Trigonal Ti6SiC2F6 from first principles

Ti6SiC2F6 was derived from Ti2CF2 (P-3m1; itself a constructed crystal) by replacing 33.3% of the C by Si in an ordered pattern.

The geometry is from r2SCAN+D3(BJ) (VASP, 520 eV cutoff) under symmetry constraints. Single-point runs followed with the hybrid HSE06+D3(BJ) (VASP). Values from rev-vdW-DF2 (VASP) follow a separate relaxation.

Computing times, on virtual CPUs of a shared Intel Xeon server
Method | k-points | One run
r2SCAN+D3(BJ) (VASP) | 7×7×4 | not given
r2SCAN+D3(BJ) (GPAW) | 7×7×4 | 17 min on 8 CPUs
rev-vdW-DF2 (VASP) | 7×7×4 | not given
rMS-RPBEl (VASP) | 7×7×4 | not given
HSE06+D3(BJ) (VASP) | 4×4×3 | not given
One run is the wall time to compute the 15-atom cell from scratch, at fixed geometry with those k-points, plus any analysis of its bands, orbitals and charges, which differs between methods.

The formation energy's elemental references include diamond-cubic C.

Property | r2SCAN+D3(BJ) | HSE06+D3(BJ) | rev-vdW-DF2
Band gap (eV) | 0.00 | 0.30 | 0.00
Formation energy (eV/atom) | −2.148 | n/a | −2.046
Volume per atom (Å³) | 12.00 | n/a | 12.34

It has no band gap in r2SCAN+D3(BJ).

The crystal is trigonal (P-31m). Its primitive cell in extended XYZ format, in Å:
15
Lattice="4.7669 2.7522 0 4.7669 -2.7522 0 0 0 -6.8625" pbc="T T T"
Si 0 0 0
C 3.178 0 0
C 6.356 0 0
F 4.767 -0.919 -2.417
F 3.179 1.835 -2.417
F 1.588 -0.917 -2.417
F 1.588 0.917 -4.445
F 4.767 0.919 -4.445
F 3.179 -1.835 -4.445
Ti 4.767 -0.716 -5.649
Ti 3.004 1.734 -5.649
Ti 1.763 -1.018 -5.649
Ti 1.763 1.018 -1.213
Ti 4.767 0.716 -1.213
Ti 3.004 -1.734 -1.213

Ti has 2 C at 2.12, 3 F at 2.03 to 2.29 and 1 Si at 2.37 Å.